Relaxed structures from a DFT study of InEt3 adsorbed on hydroxylated wurtzite ZnO(0001), with 5.6 bridging OH per nm²

They can include metastable forms and reference structures, such as a clean host or a free molecule. Learned potentials proposed many of the starting structures, and made any amorphous part.

A slab (C6H27InO54Zn48), relaxed in r2SCAN+rVV10 with the first 54 atoms held:
136
Lattice="11.174 0 0 -5.587 9.677 0 0 0 36" pbc="T T F"
H 0.863 1.576 5
H 6.45 1.576 5
H 0.863 4.802 5
H 6.45 4.801 5
H 0.863 8.027 5
H 6.45 8.027 5
O 0.86 1.577 5.964
O 6.447 1.577 5.964
O 3.672 3.197 5.997
O 9.259 3.197 5.997
O 0.86 4.803 5.964
O 6.447 4.803 5.964
O -1.915 6.423 5.997
O 3.672 6.423 5.997
O 0.86 8.028 5.964
O 6.447 8.029 5.964
O -1.915 9.648 5.997
O 3.672 9.649 5.997
Zn 4.475 1.585 6.592
Zn 10.062 1.585 6.592
Zn 1.898 3.19 6.626
Zn 7.486 3.19 6.626
Zn -1.112 4.81 6.592
Zn 4.475 4.81 6.592
Zn -3.688 6.416 6.626
Zn 1.899 6.416 6.626
Zn -1.112 8.036 6.592
Zn 4.475 8.036 6.592
Zn -3.688 9.642 6.626
Zn 1.898 9.642 6.626
O 4.606 1.587 8.586
O 10.193 1.587 8.586
O 1.752 3.179 8.559
O 7.339 3.179 8.559
O -0.981 4.812 8.586
O 4.606 4.812 8.586
O 1.752 6.405 8.559
O 7.339 6.405 8.559
O -0.981 8.038 8.586
O 4.606 8.038 8.586
O -3.836 9.63 8.559
O 1.752 9.63 8.559
Zn 3.638 3.2 9.166
Zn 9.225 3.2 9.166
Zn -1.949 6.425 9.166
Zn 3.638 6.425 9.166
Zn -1.949 9.651 9.166
Zn 3.638 9.651 9.166
Zn 0.864 1.565 9.272
Zn 6.451 1.565 9.272
Zn 0.864 4.791 9.272
Zn 6.451 4.79 9.272
Zn 0.864 8.016 9.272
Zn 6.451 8.016 9.272
O 3.584 0.018 11.14
O 3.609 3.189 11.128
O 9.21 3.221 11.144
O -1.951 6.431 11.126
O 3.605 6.396 11.119
O 3.594 9.609 11.141
O 0.832 1.522 11.197
O 0.878 4.793 11.205
O 6.491 4.829 11.223
O 0.888 8.012 11.22
O 6.441 8.03 11.225
O 6.461 1.583 11.291
Zn 10.119 1.566 11.718
Zn 4.571 4.805 11.711
Zn -1.032 8.073 11.684
Zn 4.528 1.602 11.798
Zn 1.753 3.141 11.821
Zn -1 4.833 11.776
Zn 4.545 7.989 11.778
Zn 7.406 3.235 11.9
Zn 1.806 6.384 11.919
Zn 7.413 6.46 11.898
Zn 1.797 9.601 11.91
Zn -3.82 9.63 11.954
O 9.987 1.551 13.642
O 4.64 4.732 13.633
O -1.027 8.187 13.595
O 1.699 2.999 13.746
O -0.951 4.878 13.722
O 4.451 7.897 13.709
O 4.549 1.696 13.798
O 1.785 6.36 13.877
O -3.669 6.515 13.87
O -3.846 9.614 13.925
O 7.413 3.274 13.951
O 1.752 9.599 13.977
Zn 6.421 1.607 14.178
Zn 3.532 3.286 14.329
Zn 3.62 0.034 14.424
Zn -1.809 3.251 14.363
Zn 6.412 4.972 14.402
Zn -1.781 6.529 14.353
Zn 0.731 7.913 14.411
Zn 3.695 9.562 14.375
Zn 3.687 6.232 14.548
Zn 0.61 1.513 14.557
Zn 0.902 4.645 14.565
Zn 6.253 8.021 14.59
O -0.237 3.188 15.696
O 2.777 4.632 15.7
O 5.519 6.358 15.696
O 5.263 9.623 15.699
O -0.484 6.993 15.848
H 5.697 3.206 15.87
O -1.07 9.66 16.146
H -0.903 8.717 16.335
H -0.194 6.372 16.523
H 2.894 4.488 16.644
H 8.05 2.543 16.666
H -0.3 3.095 16.651
H 5.545 6.252 16.651
H 5.17 9.655 16.655
H 7.832 4.291 16.79
H 1.572 8.451 16.783
H 8.146 0.23 16.896
H 2.161 2.143 16.907
C 5.956 3.111 16.936
C 7.454 3.322 17.155
H 2.027 0.436 17.294
H 5.388 3.913 17.423
C 2.12 9.092 17.485
C 2.049 1.435 17.739
In 5.147 1.216 17.834
H 2.955 8.492 17.871
H 1.057 1.623 18.177
H 7.709 3.272 18.218
C 1.2 9.62 18.586
C 3.18 1.57 18.758
H 0.774 8.785 19.149
H 3.179 2.573 19.197
H 7.367 0.529 19.306
H 3.022 0.874 19.587

A slab (C6H27InO54Zn48), relaxed in r2SCAN+rVV10 with the first 54 atoms held:
136
Lattice="11.174 0 0 -5.587 9.677 0 0 0 36" pbc="T T F"
H 0.863 1.576 5
H 6.45 1.576 5
H 0.863 4.802 5
H 6.45 4.801 5
H 0.863 8.027 5
H 6.45 8.027 5
O 0.86 1.577 5.964
O 6.447 1.577 5.964
O 3.672 3.197 5.997
O 9.259 3.197 5.997
O 0.86 4.803 5.964
O 6.447 4.803 5.964
O -1.915 6.423 5.997
O 3.672 6.423 5.997
O 0.86 8.028 5.964
O 6.447 8.029 5.964
O -1.915 9.648 5.997
O 3.672 9.649 5.997
Zn 4.475 1.585 6.592
Zn 10.062 1.585 6.592
Zn 1.898 3.19 6.626
Zn 7.486 3.19 6.626
Zn -1.112 4.81 6.592
Zn 4.475 4.81 6.592
Zn -3.688 6.416 6.626
Zn 1.899 6.416 6.626
Zn -1.112 8.036 6.592
Zn 4.475 8.036 6.592
Zn -3.688 9.642 6.626
Zn 1.898 9.642 6.626
O 4.606 1.587 8.586
O 10.193 1.587 8.586
O 1.752 3.179 8.559
O 7.339 3.179 8.559
O -0.981 4.812 8.586
O 4.606 4.812 8.586
O 1.752 6.405 8.559
O 7.339 6.405 8.559
O -0.981 8.038 8.586
O 4.606 8.038 8.586
O -3.836 9.63 8.559
O 1.752 9.63 8.559
Zn 3.638 3.2 9.166
Zn 9.225 3.2 9.166
Zn -1.949 6.425 9.166
Zn 3.638 6.425 9.166
Zn -1.949 9.651 9.166
Zn 3.638 9.651 9.166
Zn 0.864 1.565 9.272
Zn 6.451 1.565 9.272
Zn 0.864 4.791 9.272
Zn 6.451 4.79 9.272
Zn 0.864 8.016 9.272
Zn 6.451 8.016 9.272
O 3.589 0.021 11.14
O 3.608 3.188 11.128
O 9.207 3.22 11.145
O -1.954 6.428 11.126
O 3.604 6.399 11.12
O 3.594 9.609 11.14
O 0.833 1.519 11.198
O 0.878 4.793 11.205
O 6.489 4.825 11.225
O 0.886 8.012 11.219
O 6.441 8.032 11.225
O 6.463 1.582 11.289
Zn 10.119 1.565 11.715
Zn 4.567 4.805 11.71
Zn -1.033 8.071 11.678
Zn 4.534 1.604 11.8
Zn 1.753 3.14 11.82
Zn -1 4.83 11.774
Zn 4.545 7.991 11.781
Zn 7.403 3.231 11.907
Zn 1.804 6.385 11.92
Zn 7.408 6.458 11.893
Zn 1.797 9.601 11.911
Zn -3.814 9.629 11.955
O 9.99 1.551 13.64
O 4.628 4.736 13.632
O -1.036 8.178 13.59
O 1.695 2.998 13.745
O -0.953 4.873 13.718
O 4.455 7.903 13.712
O 4.557 1.705 13.801
O 1.777 6.365 13.879
O -3.683 6.514 13.867
O -3.826 9.613 13.928
O 7.41 3.272 13.963
O 1.753 9.592 13.969
Zn 6.427 1.599 14.201
Zn 3.528 3.287 14.334
Zn -1.799 6.52 14.347
Zn 3.64 0.039 14.421
Zn -1.809 3.248 14.359
Zn 6.399 4.973 14.395
Zn 0.715 7.913 14.409
Zn 3.7 9.565 14.378
Zn 0.614 1.511 14.547
Zn 0.897 4.647 14.565
Zn 3.679 6.24 14.551
Zn 6.256 8.022 14.596
O -0.24 3.184 15.706
O 2.76 4.627 15.697
O 5.499 6.359 15.696
O 5.3 9.629 15.697
O -0.529 6.969 15.847
H 5.649 3.293 15.885
O -0.963 9.652 16.113
H -0.889 8.697 16.314
H 8.184 0.651 16.471
H -0.258 6.333 16.517
H 2.867 4.485 16.642
H 5.511 6.233 16.649
H 1.709 7.904 16.613
H 5.146 9.674 16.645
H -0.337 3.111 16.66
H 8.104 3.094 16.706
C 5.931 3.172 16.942
H 7.502 4.747 16.867
H 3.389 8.027 17.134
C 7.342 3.709 17.198
C 7.806 0.204 17.404
C 2.366 8.363 17.363
H 5.191 3.761 17.496
In 5.764 1.051 17.649
H 2.616 0.827 17.865
H 8.435 0.624 18.197
H 7.579 3.689 18.266
H 2.084 7.909 18.317
H 3.002 2.406 18.536
C 2.946 1.338 18.774
C 4.296 0.799 19.251
H 2.155 1.221 19.525
H -1.372 9.416 19.505
H 4.621 1.315 20.159

A slab (C6H27InO54Zn48), relaxed in r2SCAN+rVV10 with the first 54 atoms held:
136
Lattice="11.174 0 0 -5.587 9.677 0 0 0 36" pbc="T T F"
H 0.863 1.576 5
H 6.45 1.576 5
H 0.863 4.802 5
H 6.45 4.801 5
H 0.863 8.027 5
H 6.45 8.027 5
O 0.86 1.577 5.964
O 6.447 1.577 5.964
O 3.672 3.197 5.997
O 9.259 3.197 5.997
O 0.86 4.803 5.964
O 6.447 4.803 5.964
O -1.915 6.423 5.997
O 3.672 6.423 5.997
O 0.86 8.028 5.964
O 6.447 8.029 5.964
O -1.915 9.648 5.997
O 3.672 9.649 5.997
Zn 4.475 1.585 6.592
Zn 10.062 1.585 6.592
Zn 1.898 3.19 6.626
Zn 7.486 3.19 6.626
Zn -1.112 4.81 6.592
Zn 4.475 4.81 6.592
Zn -3.688 6.416 6.626
Zn 1.899 6.416 6.626
Zn -1.112 8.036 6.592
Zn 4.475 8.036 6.592
Zn -3.688 9.642 6.626
Zn 1.898 9.642 6.626
O 4.606 1.587 8.586
O 10.193 1.587 8.586
O 1.752 3.179 8.559
O 7.339 3.179 8.559
O -0.981 4.812 8.586
O 4.606 4.812 8.586
O 1.752 6.405 8.559
O 7.339 6.405 8.559
O -0.981 8.038 8.586
O 4.606 8.038 8.586
O -3.836 9.63 8.559
O 1.752 9.63 8.559
Zn 3.638 3.2 9.166
Zn 9.225 3.2 9.166
Zn -1.949 6.425 9.166
Zn 3.638 6.425 9.166
Zn -1.949 9.651 9.166
Zn 3.638 9.651 9.166
Zn 0.864 1.565 9.272
Zn 6.451 1.565 9.272
Zn 0.864 4.791 9.272
Zn 6.451 4.79 9.272
Zn 0.864 8.016 9.272
Zn 6.451 8.016 9.272
O 3.593 3.186 11.131
O 9.167 3.202 11.125
O -2.021 6.424 11.117
O 3.567 6.419 11.139
O -1.98 9.637 11.121
O 3.607 9.66 11.127
O 0.886 1.555 11.234
O 6.474 1.589 11.224
O 0.895 4.792 11.245
O 6.453 4.788 11.228
O 0.895 8.024 11.237
O 6.453 8.008 11.218
Zn 4.566 1.575 11.697
Zn 10.14 1.604 11.699
Zn -1.041 4.82 11.671
Zn 4.548 4.81 11.706
Zn -1.029 8.015 11.689
Zn 4.547 8.031 11.7
Zn 1.795 3.163 11.927
Zn -3.787 9.598 11.909
Zn 1.796 9.659 11.917
Zn 7.371 3.196 11.974
Zn 1.773 6.414 11.973
Zn 7.35 6.399 11.951
O 4.541 1.558 13.625
O 10.148 1.665 13.637
O 4.47 4.812 13.634
O -1.044 4.867 13.584
O -1.032 7.989 13.611
O 4.493 8.049 13.625
O 7.425 0.02 13.905
O 7.316 6.393 13.931
O -3.746 9.554 13.897
O 1.8 3.103 13.967
O 7.395 3.21 13.969
O 1.728 6.414 14.047
Zn 9.315 0.025 14.317
Zn 3.727 3.166 14.344
Zn -1.838 9.605 14.33
Zn 0.758 1.45 14.41
Zn -1.869 3.272 14.368
Zn 0.714 4.719 14.431
Zn -1.962 6.433 14.352
Zn 3.682 6.439 14.363
Zn 0.719 8.113 14.481
Zn 6.288 1.598 14.583
Zn 6.23 4.804 14.604
Zn 6.242 8.003 14.596
O 10.886 0.063 15.646
O -0.203 9.586 15.65
O 5.291 3.19 15.699
O 5.236 6.447 15.712
O -0.476 3.7 15.814
O -0.957 6.42 16.042
H -0.829 5.468 16.229
H -3.201 8.42 16.179
H 10.86 0.021 16.606
H -0.253 3.178 16.59
H -0.267 9.447 16.602
H 5.211 3.207 16.657
H 5.132 6.468 16.667
H 1.543 7.724 16.806
H 8.158 4.625 16.855
H 3.476 0.848 17.131
H 1.726 1.025 17.073
C -3.17 8.616 17.265
C 2.54 0.438 17.525
H -4.121 8.233 17.658
H 6.931 5.405 17.844
C 7.811 4.754 17.889
C 1.584 7.547 17.889
H 1.618 6.461 18.015
In -1.551 7.275 17.98
H 7.467 3.768 18.23
H 2.544 7.949 18.24
H 0.396 9.254 18.508
H 2.53 0.658 18.596
C 0.384 8.161 18.61
H -1.417 4.663 18.834
C -2.27 5.349 18.778
H 0.471 7.979 19.686
H -2.636 5.463 19.802

A slab (C6H27InO54Zn48), relaxed in r2SCAN+rVV10 with the first 54 atoms held:
136
Lattice="11.174 0 0 -5.587 9.677 0 0 0 36" pbc="T T F"
H 0.863 1.576 5
H 6.45 1.576 5
H 0.863 4.802 5
H 6.45 4.801 5
H 0.863 8.027 5
H 6.45 8.027 5
O 0.86 1.577 5.964
O 6.447 1.577 5.964
O 3.672 3.197 5.997
O 9.259 3.197 5.997
O 0.86 4.803 5.964
O 6.447 4.803 5.964
O -1.915 6.423 5.997
O 3.672 6.423 5.997
O 0.86 8.028 5.964
O 6.447 8.029 5.964
O -1.915 9.648 5.997
O 3.672 9.649 5.997
Zn 4.475 1.585 6.592
Zn 10.062 1.585 6.592
Zn 1.898 3.19 6.626
Zn 7.486 3.19 6.626
Zn -1.112 4.81 6.592
Zn 4.475 4.81 6.592
Zn -3.688 6.416 6.626
Zn 1.899 6.416 6.626
Zn -1.112 8.036 6.592
Zn 4.475 8.036 6.592
Zn -3.688 9.642 6.626
Zn 1.898 9.642 6.626
O 4.606 1.587 8.586
O 10.193 1.587 8.586
O 1.752 3.179 8.559
O 7.339 3.179 8.559
O -0.981 4.812 8.586
O 4.606 4.812 8.586
O 1.752 6.405 8.559
O 7.339 6.405 8.559
O -0.981 8.038 8.586
O 4.606 8.038 8.586
O -3.836 9.63 8.559
O 1.752 9.63 8.559
Zn 3.638 3.2 9.166
Zn 9.225 3.2 9.166
Zn -1.949 6.425 9.166
Zn 3.638 6.425 9.166
Zn -1.949 9.651 9.166
Zn 3.638 9.651 9.166
Zn 0.864 1.565 9.272
Zn 6.451 1.565 9.272
Zn 0.864 4.791 9.272
Zn 6.451 4.79 9.272
Zn 0.864 8.016 9.272
Zn 6.451 8.016 9.272
O 9.192 3.217 11.112
O 3.634 6.391 11.134
O -1.977 6.457 11.125
O -2.01 9.673 11.136
O 3.566 9.653 11.111
O 6.445 1.547 11.248
O 0.87 1.557 11.209
O 3.616 3.192 11.196
O 0.875 4.794 11.212
O 6.473 4.804 11.238
O 0.88 7.988 11.237
O 6.475 8.039 11.214
Zn 10.136 1.582 11.672
Zn -1.033 4.835 11.697
Zn -1.041 8.077 11.732
Zn 4.56 8.051 11.658
Zn 4.55 1.544 11.809
Zn 4.587 4.812 11.783
Zn 1.737 3.169 11.896
Zn 7.388 3.168 11.876
Zn 1.824 6.373 11.91
Zn 7.389 6.437 11.902
Zn 1.782 9.603 11.929
Zn -3.808 9.645 11.982
O 10.058 1.621 13.577
O -1.069 4.893 13.619
O 4.515 8.106 13.563
O -1.038 8.179 13.662
O 4.548 1.568 13.796
O 4.631 4.789 13.789
O 7.425 3.145 13.863
O 1.718 3.165 13.892
O 1.903 6.304 13.897
O 7.419 6.467 13.891
O -3.89 9.659 13.948
O 1.763 9.53 13.951
Zn 3.603 3.203 14.086
Zn -1.846 3.249 14.319
Zn -1.845 6.532 14.329
Zn 9.271 0.008 14.354
Zn 6.42 1.547 14.448
Zn 3.797 6.487 14.396
Zn 0.765 7.864 14.358
Zn 6.519 4.787 14.454
Zn 6.284 8.027 14.479
Zn 0.597 1.556 14.591
Zn 0.682 4.79 14.584
Zn -1.986 9.662 14.679
O -0.187 6.501 15.643
O -0.3 3.258 15.685
O 10.62 0.195 15.83
O 5.124 6.972 15.869
O 6.317 1.567 16.399
H 3.444 2.782 16.361
O 6.51 4.76 16.395
H 4.839 7.745 16.375
H 6.031 5.608 16.525
H 10.351 0.634 16.642
H 5.724 0.84 16.625
H -0.48 3.311 16.629
H -0.277 6.61 16.594
H -2.934 7.353 16.573
C -1.9 9.298 16.649
H 3.448 5.364 16.656
H -3.985 8.721 16.912
H -0.916 8.878 16.908
H 1.871 4.625 16.999
C -2.986 8.315 17.101
H 3.59 0.545 17.229
C 3.572 3.291 17.332
C 2.922 4.67 17.318
H 8.69 2.259 17.633
In 5.736 3.235 17.672
H 8.785 4.011 17.779
H 3.07 2.636 18.05
H -2.938 8.075 18.171
H 2.933 5.128 18.31
C 8.664 3.086 18.351
H -1.644 2.982 19.016
C 7.343 3.094 19.121
H 7.224 2.18 19.707
H 7.301 3.933 19.819

A slab (C6H27InO54Zn48), relaxed in r2SCAN+rVV10 with the first 54 atoms held:
136
Lattice="11.174 0 0 -5.587 9.677 0 0 0 36" pbc="T T F"
H 0.863 1.576 5
H 6.45 1.576 5
H 0.863 4.802 5
H 6.45 4.801 5
H 0.863 8.027 5
H 6.45 8.027 5
O 0.86 1.577 5.964
O 6.447 1.577 5.964
O 3.672 3.197 5.997
O 9.259 3.197 5.997
O 0.86 4.803 5.964
O 6.447 4.803 5.964
O -1.915 6.423 5.997
O 3.672 6.423 5.997
O 0.86 8.028 5.964
O 6.447 8.029 5.964
O -1.915 9.648 5.997
O 3.672 9.649 5.997
Zn 4.475 1.585 6.592
Zn 10.062 1.585 6.592
Zn 1.898 3.19 6.626
Zn 7.486 3.19 6.626
Zn -1.112 4.81 6.592
Zn 4.475 4.81 6.592
Zn -3.688 6.416 6.626
Zn 1.899 6.416 6.626
Zn -1.112 8.036 6.592
Zn 4.475 8.036 6.592
Zn -3.688 9.642 6.626
Zn 1.898 9.642 6.626
O 4.606 1.587 8.586
O 10.193 1.587 8.586
O 1.752 3.179 8.559
O 7.339 3.179 8.559
O -0.981 4.812 8.586
O 4.606 4.812 8.586
O 1.752 6.405 8.559
O 7.339 6.405 8.559
O -0.981 8.038 8.586
O 4.606 8.038 8.586
O -3.836 9.63 8.559
O 1.752 9.63 8.559
Zn 3.638 3.2 9.166
Zn 9.225 3.2 9.166
Zn -1.949 6.425 9.166
Zn 3.638 6.425 9.166
Zn -1.949 9.651 9.166
Zn 3.638 9.651 9.166
Zn 0.864 1.565 9.272
Zn 6.451 1.565 9.272
Zn 0.864 4.791 9.272
Zn 6.451 4.79 9.272
Zn 0.864 8.016 9.272
Zn 6.451 8.016 9.272
O 9.191 3.218 11.112
O 3.633 6.391 11.133
O -1.978 6.457 11.125
O -2.011 9.673 11.136
O 3.565 9.653 11.111
O 6.444 1.547 11.248
O 0.868 1.557 11.209
O 3.615 3.192 11.196
O 0.874 4.795 11.212
O 6.472 4.804 11.238
O 0.879 7.989 11.237
O 6.474 8.039 11.214
Zn 10.134 1.582 11.672
Zn -1.034 4.835 11.697
Zn -1.042 8.077 11.733
Zn 4.559 8.051 11.658
Zn 4.549 1.544 11.808
Zn 4.586 4.812 11.782
Zn 1.736 3.169 11.896
Zn 7.387 3.169 11.877
Zn 1.823 6.374 11.911
Zn 7.389 6.437 11.902
Zn 1.781 9.603 11.929
Zn -3.809 9.645 11.983
O 10.056 1.621 13.577
O -1.07 4.892 13.619
O 4.513 8.107 13.563
O -1.04 8.179 13.663
O 4.547 1.568 13.795
O 4.63 4.79 13.789
O 7.423 3.145 13.863
O 1.716 3.165 13.892
O 1.902 6.305 13.898
O 7.419 6.466 13.891
O -3.892 9.659 13.948
O 1.761 9.531 13.951
Zn 3.602 3.203 14.085
Zn -1.847 3.25 14.32
Zn -1.845 6.531 14.329
Zn 9.269 0.009 14.354
Zn 6.418 1.547 14.45
Zn 3.796 6.488 14.397
Zn 0.764 7.864 14.359
Zn 6.517 4.787 14.455
Zn 6.283 8.027 14.476
Zn 0.594 1.556 14.592
Zn 0.682 4.79 14.583
Zn -1.988 9.663 14.679
O -0.189 6.5 15.642
O -0.303 3.258 15.686
O 10.615 0.197 15.832
O 5.123 6.977 15.869
O 6.305 1.569 16.4
H 3.441 2.785 16.365
O 6.505 4.761 16.396
H 4.839 7.753 16.371
H 6.029 5.612 16.525
H 10.342 0.642 16.64
H 5.705 0.846 16.622
H -0.476 3.309 16.631
H -0.277 6.607 16.594
H -2.94 7.354 16.57
C -1.903 9.299 16.649
H 3.444 5.369 16.658
H -3.99 8.723 16.91
H -0.92 8.877 16.909
H 1.865 4.629 16.988
C -2.991 8.316 17.099
H 3.586 0.544 17.231
C 3.565 3.296 17.335
C 2.914 4.674 17.316
H 8.675 2.236 17.646
In 5.728 3.238 17.676
H 8.777 3.991 17.759
H 3.062 2.643 18.053
H -2.944 8.075 18.168
C 8.655 3.077 18.348
H 2.916 5.132 18.308
H -1.651 2.981 19.011
C 7.337 3.105 19.123
H 7.213 2.202 19.723
H 7.302 3.956 19.806

A slab (C6H27InO54Zn48), relaxed in r2SCAN+rVV10 with the first 54 atoms held:
136
Lattice="11.174 0 0 -5.587 9.677 0 0 0 36" pbc="T T F"
H 0.863 1.576 5
H 6.45 1.576 5
H 0.863 4.802 5
H 6.45 4.801 5
H 0.863 8.027 5
H 6.45 8.027 5
O 0.86 1.577 5.964
O 6.447 1.577 5.964
O 3.672 3.197 5.997
O 9.259 3.197 5.997
O 0.86 4.803 5.964
O 6.447 4.803 5.964
O -1.915 6.423 5.997
O 3.672 6.423 5.997
O 0.86 8.028 5.964
O 6.447 8.029 5.964
O -1.915 9.648 5.997
O 3.672 9.649 5.997
Zn 4.475 1.585 6.592
Zn 10.062 1.585 6.592
Zn 1.898 3.19 6.626
Zn 7.486 3.19 6.626
Zn -1.112 4.81 6.592
Zn 4.475 4.81 6.592
Zn -3.688 6.416 6.626
Zn 1.899 6.416 6.626
Zn -1.112 8.036 6.592
Zn 4.475 8.036 6.592
Zn -3.688 9.642 6.626
Zn 1.898 9.642 6.626
O 4.606 1.587 8.586
O 10.193 1.587 8.586
O 1.752 3.179 8.559
O 7.339 3.179 8.559
O -0.981 4.812 8.586
O 4.606 4.812 8.586
O 1.752 6.405 8.559
O 7.339 6.405 8.559
O -0.981 8.038 8.586
O 4.606 8.038 8.586
O -3.836 9.63 8.559
O 1.752 9.63 8.559
Zn 3.638 3.2 9.166
Zn 9.225 3.2 9.166
Zn -1.949 6.425 9.166
Zn 3.638 6.425 9.166
Zn -1.949 9.651 9.166
Zn 3.638 9.651 9.166
Zn 0.864 1.565 9.272
Zn 6.451 1.565 9.272
Zn 0.864 4.791 9.272
Zn 6.451 4.79 9.272
Zn 0.864 8.016 9.272
Zn 6.451 8.016 9.272
O 3.581 0 11.138
O 9.195 3.217 11.11
O 3.635 6.389 11.136
O -1.976 6.461 11.124
O 3.568 9.651 11.113
O 6.442 1.544 11.246
O 0.87 1.558 11.21
O 3.613 3.194 11.192
O 0.875 4.793 11.213
O 6.475 4.809 11.236
O 0.881 7.985 11.239
O 6.47 8.045 11.212
Zn 10.136 1.581 11.673
Zn -1.035 4.836 11.694
Zn 4.559 8.048 11.667
Zn -1.041 8.081 11.736
Zn 4.546 1.554 11.817
Zn 4.588 4.806 11.784
Zn 1.742 3.169 11.901
Zn 7.387 3.168 11.862
Zn 1.825 6.37 11.911
Zn 7.388 6.446 11.896
Zn 1.781 9.602 11.925
Zn -3.805 9.646 11.981
O 10.052 1.619 13.579
O -1.081 4.896 13.616
O 4.511 8.097 13.576
O -1.037 8.184 13.668
O 4.551 1.585 13.802
O 7.42 3.145 13.842
O 4.647 4.783 13.785
O 1.704 3.165 13.897
O 1.904 6.294 13.903
O 7.417 6.492 13.881
O -3.883 9.659 13.945
O 1.762 9.525 13.95
Zn 3.591 3.214 14.146
Zn -1.861 3.25 14.319
Zn -1.851 6.535 14.329
Zn 9.269 0.006 14.353
Zn 6.42 1.546 14.433
Zn 6.534 4.799 14.426
Zn 3.8 6.471 14.4
Zn 0.766 7.857 14.354
Zn 6.275 8.036 14.493
Zn 0.596 1.554 14.579
Zn 0.664 4.786 14.579
Zn -1.982 9.674 14.677
O -0.189 6.498 15.645
O -0.336 3.263 15.692
O 10.652 0.174 15.809
O 5.127 6.909 15.88
H 3.686 2.642 16.25
H 3.8 4.436 16.346
O 6.479 1.616 16.392
O 6.756 4.806 16.369
H 4.839 7.662 16.412
H 6.256 5.638 16.516
H 10.404 0.58 16.645
H -0.542 3.333 16.629
H -0.288 6.605 16.596
H -2.883 7.411 16.633
H 5.979 0.852 16.706
C -1.875 9.368 16.655
C 3.777 3.506 16.93
H -3.952 8.771 16.945
H -0.883 8.963 16.907
C -2.947 8.383 17.14
H 3.619 0.627 17.218
H 1.648 3.605 17.392
In 5.852 3.313 17.603
H 8.789 2.298 17.915
C 2.61 3.51 17.909
H -2.301 4.051 18.073
H -2.891 8.17 18.215
H 2.573 2.589 18.494
C 8.677 3.126 18.623
H 2.687 4.341 18.613
C 7.273 3.139 19.228
H -1.721 3.018 19.389
H 7.075 2.221 19.785
H 7.151 3.972 19.923

A slab (H12O54Zn48), relaxed in r2SCAN+rVV10 with the first 54 atoms held:
114
Lattice="11.174 0 0 -5.587 9.677 0 0 0 29" pbc="T T F"
H 0.863 1.576 5
H 6.45 1.576 5
H 0.863 4.802 5
H 6.45 4.801 5
H 0.863 8.027 5
H 6.45 8.027 5
O 0.86 1.577 5.964
O 6.447 1.577 5.964
O 3.672 3.197 5.997
O 9.259 3.197 5.997
O 0.86 4.803 5.964
O 6.447 4.803 5.964
O -1.915 6.423 5.997
O 3.672 6.423 5.997
O 0.86 8.028 5.964
O 6.447 8.029 5.964
O -1.915 9.648 5.997
O 3.672 9.649 5.997
Zn 4.475 1.585 6.592
Zn 10.062 1.585 6.592
Zn 1.898 3.19 6.626
Zn 7.486 3.19 6.626
Zn -1.112 4.81 6.592
Zn 4.475 4.81 6.592
Zn -3.688 6.416 6.626
Zn 1.899 6.416 6.626
Zn -1.112 8.036 6.592
Zn 4.475 8.036 6.592
Zn -3.688 9.642 6.626
Zn 1.898 9.642 6.626
O 4.606 1.587 8.586
O 10.193 1.587 8.586
O 1.752 3.179 8.559
O 7.339 3.179 8.559
O -0.981 4.812 8.586
O 4.606 4.812 8.586
O 1.752 6.405 8.559
O 7.339 6.405 8.559
O -0.981 8.038 8.586
O 4.606 8.038 8.586
O -3.836 9.63 8.559
O 1.752 9.63 8.559
Zn 3.638 3.2 9.166
Zn 9.225 3.2 9.166
Zn -1.949 6.425 9.166
Zn 3.638 6.425 9.166
Zn -1.949 9.651 9.166
Zn 3.638 9.651 9.166
Zn 0.864 1.565 9.272
Zn 6.451 1.565 9.272
Zn 0.864 4.791 9.272
Zn 6.451 4.79 9.272
Zn 0.864 8.016 9.272
Zn 6.451 8.016 9.272
O 3.581 0.017 11.128
O 3.591 3.216 11.109
O -1.947 6.434 11.129
O 3.606 6.402 11.118
O 3.594 9.608 11.144
O 0.835 1.507 11.201
O 9.175 3.218 11.166
O 0.854 4.793 11.207
O 6.506 4.799 11.24
O 0.888 8.02 11.221
O 6.453 8.03 11.233
O 6.474 1.576 11.26
Zn 4.546 1.618 11.724
Zn 10.115 1.571 11.702
Zn 4.579 4.809 11.697
Zn -1.031 8.08 11.677
Zn 1.745 3.141 11.804
Zn -1.022 4.825 11.788
Zn 4.551 7.993 11.768
Zn 1.798 6.386 11.901
Zn 7.416 6.446 11.892
Zn 1.789 9.617 11.932
Zn 7.373 3.184 11.985
Zn -3.8 9.628 11.976
O 10.01 1.557 13.633
O 4.648 4.764 13.62
O -1.029 8.219 13.591
O 4.514 1.778 13.654
O 1.669 3.015 13.731
O -0.993 4.879 13.744
O 4.487 7.895 13.707
O 1.78 6.35 13.861
O -3.659 6.504 13.871
O -3.782 9.619 13.969
O 1.781 9.577 13.969
O 7.352 3.189 14.089
Zn 3.519 3.31 14.273
Zn 3.709 9.563 14.33
Zn 3.716 0.115 14.401
Zn -1.841 3.232 14.363
Zn 6.425 4.949 14.377
Zn -1.766 6.569 14.367
Zn 0.742 7.922 14.395
Zn 0.623 1.51 14.53
Zn 6.28 1.494 14.478
Zn 0.877 4.649 14.54
Zn 3.688 6.241 14.518
Zn 6.284 8.007 14.578
O -0.251 3.177 15.709
O 2.774 4.63 15.68
O 5.539 6.318 15.709
O 5.273 9.612 15.697
O 5.055 0.589 15.845
O -0.454 7.09 15.846
H -0.267 9.519 16.394
H -0.13 6.442 16.479
H 2.898 4.463 16.618
H -0.332 3.126 16.665
H 5.558 6.254 16.668
H 5.173 9.64 16.652

The free adsorbate (C6H15In), relaxed in r2SCAN+rVV10:
22
C6H15In
In -0.239 -0.107 0.363
C 1.802 1.938 -0.868
C 0.318 1.578 -0.918
H 2.047 2.776 -1.529
H 2.432 1.098 -1.168
H 2.116 2.222 0.139
H 0.016 1.321 -1.938
H -0.303 2.434 -0.637
C -3.308 0.475 0.072
C -2.352 -0.51 0.742
H -3.189 0.48 -1.014
H -4.357 0.241 0.28
H -3.135 1.5 0.411
H -2.553 -1.534 0.412
H -2.496 -0.518 1.827
C 2.036 -2.174 0.017
C 1.389 -1.349 1.133
H 1.328 -2.869 -0.441
H 2.426 -1.54 -0.783
H 2.875 -2.774 0.385
H 2.13 -0.687 1.59
H 1.015 -2.001 1.925
